Relaxed structures from a DFT study of Mg on Si's site next to a vacancy of C in SiC (P63mc)

They can include metastable forms and reference structures, such as a clean host or a free molecule. Learned potentials proposed many of the starting structures, and made any amorphous part.

A periodic cell (C79MgSi79), relaxed in HSE06:
159
Lattice="-6.1558 10.6622 0 7.6948 -2.6655 -10.0772 -12.3116 -5.3311 0" pbc="T T T"
Si -6.159 -0.007 -10.074
Si -3.075 -0.012 -10.068
Si 0.008 0.001 -10.074
Si -4.685 2.618 -10.061
Si -1.466 2.619 -10.056
C -6.158 -5.33 -8.185
C -3.084 -5.332 -8.185
C -7.695 -2.666 -8.188
C -4.618 -2.665 -8.187
C -1.539 -2.667 -8.188
C 1.54 -2.669 -8.193
C 4.617 -2.67 -8.19
C -9.227 0 -8.188
C -6.151 0 -8.188
C -3.077 0 -8.186
C -0.001 0.003 -8.19
C 3.077 -0.003 -8.191
C -10.771 2.665 -8.188
C -7.692 2.669 -8.191
C -4.601 2.676 -8.201
C -1.553 2.677 -8.198
C 1.537 2.668 -8.192
C -6.159 5.33 -8.19
C 0.004 5.331 -8.188
C -3.078 5.312 -8.043
Si -4.62 -6.222 -7.561
Si -6.156 -3.556 -7.557
Si -3.078 -3.554 -7.559
Si 0.008 -3.557 -7.562
Si -7.695 -0.89 -7.556
Si -4.615 -0.894 -7.553
Si -1.535 -0.893 -7.557
Si 1.541 -0.9 -7.562
Si 4.614 -0.898 -7.564
Si -9.234 1.777 -7.559
Si -6.16 1.777 -7.562
Si -3.077 1.775 -7.554
Si 0.007 1.774 -7.558
Si 3.076 1.772 -7.562
Si 1.537 4.449 -7.558
Si -7.693 4.45 -7.561
Si -3.077 7.083 -7.558
Si -0.005 7.106 -7.561
Si -4.603 4.466 -7.54
Si -1.551 4.466 -7.538
C -7.695 -6.219 -5.66
C -9.238 -3.556 -5.671
C -6.155 -3.553 -5.658
C -3.079 -3.554 -5.659
C -10.768 -0.888 -5.663
C -7.692 -0.889 -5.666
C -4.615 -0.891 -5.656
C -1.538 -0.889 -5.666
C 1.537 -0.889 -5.665
C -12.311 1.775 -5.661
C -9.231 1.776 -5.664
C -6.153 1.779 -5.673
C -3.078 1.783 -5.668
C -0.004 1.777 -5.667
C -10.775 4.44 -5.661
C -7.699 4.444 -5.66
C -6.151 7.105 -5.667
C -4.635 4.432 -5.642
C -1.52 4.432 -5.641
C -3.076 7.121 -5.65
Si -6.158 -5.332 -5.055
Si -9.236 5.331 -5.055
Si -3.077 5.33 -5.054
Si -7.703 -2.667 -5.046
Si -4.616 -2.668 -5.032
Si -1.529 -2.667 -5.046
Si -12.307 -0.004 -5.033
Si -9.231 -0.002 -5.039
Si -6.156 0.003 -5.042
Si -3.075 0.005 -5.04
Si 0 -0.002 -5.04
Si 3.074 -0.001 -5.044
Si -10.774 2.659 -5.045
Si -7.694 2.666 -5.044
Si -4.619 2.668 -5.031
Si -1.537 2.668 -5.031
Si 1.537 2.666 -5.042
Si -6.156 5.331 -5.034
Si -4.612 7.996 -5.038
Si -1.541 7.994 -5.039
C -9.235 -5.332 -3.152
C -10.779 -2.666 -3.153
C -7.708 -2.671 -3.17
C -6.156 0.009 -3.168
C -3.077 0.008 -3.166
C -10.77 2.662 -3.151
C -7.693 2.666 -3.154
C -3.078 5.33 -3.153
C -7.683 7.993 -3.169
C -4.618 -2.659 -3.109
C -12.308 0.001 -3.144
C -9.232 -0.001 -3.149
C -0.001 -0.001 -3.15
C -13.847 2.665 -3.147
C -4.618 2.662 -3.146
C -1.541 2.663 -3.146
C -12.316 5.324 -3.14
C -9.23 5.326 -3.139
C -6.158 5.333 -3.144
C -4.613 7.998 -3.148
Si -10.774 6.208 -2.611
Si -10.777 -4.442 -2.521
Si -7.706 -4.432 -2.531
Si -12.317 -1.778 -2.517
Si -9.241 -1.78 -2.516
Si -6.195 -1.757 -2.504
Si -3.039 -1.757 -2.503
Si -13.852 0.885 -2.522
Si -10.77 0.883 -2.517
Si -7.691 0.887 -2.516
Si -4.616 0.882 -2.518
Si -1.541 0.889 -2.511
Si -12.31 3.539 -2.527
Si -9.231 3.541 -2.529
Si -15.387 3.553 -2.521
Si -6.153 3.554 -2.52
Si -3.079 3.554 -2.519
Si -7.685 6.233 -2.527
Si -4.613 6.221 -2.522
Si -6.15 8.884 -2.514
C -6.313 -1.705 -0.693
C -9.079 8.955 -0.691
C -10.767 -4.439 -0.625
C -12.322 -1.769 -0.622
C -9.275 -1.78 -0.622
C -13.851 0.891 -0.624
C -10.775 0.893 -0.622
C -7.709 0.915 -0.624
C -4.617 0.883 -0.627
C -1.527 0.913 -0.619
C -15.372 3.557 -0.624
C -12.296 3.552 -0.632
C -9.247 3.56 -0.633
C -6.158 3.558 -0.624
C -3.083 3.556 -0.623
C -13.838 6.234 -0.636
C -7.706 6.235 -0.633
C -4.617 6.223 -0.625
C -6.114 8.883 -0.621
Mg -10.774 7.931 -0.059
Si -13.853 -2.659 0
Si -10.791 -2.661 0.001
Si -7.709 -2.629 -0.009
Si -12.313 0 0
Si -9.234 -0.001 -0.003
Si -6.167 -0.015 -0.015
Si -3.064 -0.016 -0.014
Si 0.001 0 -0.003
Si -16.912 2.668 0.001
Si -4.616 2.654 -0.004
Si -15.393 5.33 0.001
Si -6.149 5.329 0.001
Si -3.081 5.328 0
Si -7.681 8.034 -0.006

A periodic cell (C79MgSi79, charge -1, net moment 1 μB), relaxed in HSE06:
159
Lattice="-6.1558 10.6622 0 7.6948 -2.6655 -10.0772 -12.3116 -5.3311 0" pbc="T T T"
Si -3.077 -5.331 -10.076
Si -1.55 -2.646 -10.075
Si -0.001 -0.001 -10.075
Si -1.521 2.673 -10.071
Si -3.066 0.07 -10.015
Si -4.549 2.633 -10.021
C -6.152 -5.328 -8.192
C -3.072 -5.329 -8.186
C -7.687 -2.659 -8.198
C -4.613 -2.659 -8.188
C -1.542 -2.662 -8.188
C 1.535 -2.668 -8.193
C 4.617 -2.667 -8.195
C -9.223 0.001 -8.199
C 0.001 0.001 -8.187
C 3.078 0 -8.192
C -10.767 2.665 -8.193
C -7.687 2.662 -8.189
C -4.608 2.664 -8.151
C -1.534 2.665 -8.183
C 1.544 2.667 -8.194
C -6.155 5.324 -8.191
C -3.077 5.326 -8.191
C 0.003 5.33 -8.191
C -3.069 0.004 -8.145
C -6.129 0.013 -8.047
Si -4.613 -6.219 -7.567
Si -3.086 -3.551 -7.559
Si -0.005 -3.559 -7.564
Si -6.154 -3.543 -7.567
Si -7.662 -0.871 -7.565
Si 1.542 -0.888 -7.56
Si 4.62 -0.886 -7.567
Si -9.222 1.771 -7.567
Si 0.009 1.78 -7.555
Si 3.091 1.786 -7.569
Si -7.695 4.431 -7.56
Si -4.617 4.444 -7.55
Si -1.533 4.443 -7.556
Si 1.556 4.447 -7.568
Si -3.079 7.106 -7.567
Si 0.005 7.108 -7.567
Si -4.633 -0.881 -7.528
Si -1.532 -0.891 -7.544
Si -6.157 1.755 -7.53
Si -3.07 1.78 -7.526
C -7.694 -6.221 -5.675
C -9.231 -3.553 -5.674
C -3.077 -3.555 -5.662
C -6.154 -3.549 -5.668
C -10.769 -0.89 -5.673
C -1.53 -0.89 -5.651
C 1.541 -0.89 -5.668
C -12.311 1.777 -5.674
C -9.228 1.774 -5.667
C 0.003 1.777 -5.661
C -10.77 4.443 -5.672
C -7.695 4.442 -5.663
C -4.619 4.444 -5.661
C -1.538 4.442 -5.665
C -6.161 7.104 -5.672
C -3.085 7.103 -5.681
C -7.704 -0.895 -5.649
C -4.597 -0.898 -5.629
C -6.154 1.795 -5.631
C -3.073 1.778 -5.639
Si -6.155 -5.328 -5.059
Si 3.081 0.005 -5.05
Si -10.769 2.664 -5.058
Si -1.547 7.991 -5.056
Si -10.766 -2.664 -5.043
Si -7.696 -2.665 -5.038
Si -4.614 -2.668 -5.031
Si -1.539 -2.669 -5.037
Si -9.233 -0.003 -5.037
Si -6.155 -0.001 -5.047
Si -3.072 -0.005 -5.022
Si 0.008 0 -5.033
Si -7.695 2.667 -5.032
Si -4.619 2.669 -5.024
Si -1.533 2.669 -5.028
Si -9.232 5.33 -5.045
Si -6.158 5.329 -5.04
Si -3.081 5.33 -5.044
Si 0.008 5.33 -5.048
Si -4.621 7.992 -5.049
C -9.23 -5.324 -3.174
C -10.769 -2.665 -3.155
C -12.302 -0.001 -3.172
C -13.888 2.643 -3.179
C -10.766 2.665 -3.168
C -12.309 5.338 -3.171
C -9.234 5.329 -3.153
C -6.16 5.328 -3.151
C -3.089 5.322 -3.17
C -4.631 7.988 -3.174
C -7.695 -2.674 -3.142
C -4.618 -2.674 -3.141
C -9.24 0.003 -3.141
C -6.158 -0.004 -3.146
C -3.073 0 -3.136
C 0.006 0 -3.146
C -7.702 2.667 -3.142
C -4.617 2.664 -3.139
C -1.534 2.669 -3.142
C -7.698 7.994 -3.15
Si -12.339 3.541 -2.616
Si -7.692 -4.46 -2.522
Si -10.762 -4.441 -2.515
Si -12.304 -1.771 -2.513
Si -9.234 -1.778 -2.518
Si -6.159 -1.782 -2.519
Si -3.079 -1.781 -2.516
Si -13.855 0.857 -2.517
Si -10.784 0.899 -2.52
Si -7.698 0.887 -2.519
Si -4.62 0.885 -2.516
Si -1.532 0.891 -2.512
Si -15.419 3.564 -2.519
Si -9.24 3.556 -2.523
Si -6.158 3.553 -2.517
Si -3.079 3.556 -2.511
Si -10.773 6.211 -2.524
Si -7.694 6.218 -2.52
Si -4.614 6.22 -2.525
Si -6.155 8.881 -2.516
C -13.838 0.737 -0.701
C -15.514 3.637 -0.703
C -10.769 -4.419 -0.621
C -12.288 -1.788 -0.62
C -9.23 -1.775 -0.622
C -6.159 -1.787 -0.623
C -10.804 0.945 -0.621
C -7.7 0.891 -0.623
C -4.625 0.878 -0.622
C -1.537 0.888 -0.621
C -3.093 3.536 -0.621
C -9.238 3.57 -0.626
C -6.162 3.553 -0.623
C -13.817 6.16 -0.622
C -10.759 6.203 -0.628
C -7.689 6.221 -0.625
C -4.613 6.219 -0.634
C -9.243 8.878 -0.622
C -6.177 8.881 -0.624
Mg -13.734 2.731 -0.089
Si -12.302 -5.332 -0.008
Si -13.847 -2.659 -0.007
Si -7.685 -2.688 0.001
Si -15.365 0.005 -0.022
Si -12.337 -0.002 -0.013
Si -6.162 -0.006 -0.002
Si -3.078 -0.002 -0.005
Si -16.911 2.681 -0.023
Si -4.62 2.658 -0.003
Si -15.403 5.306 -0.014
Si -6.143 5.336 -0.006
Si -10.778 7.992 0.001
Si -7.697 7.999 -0.002
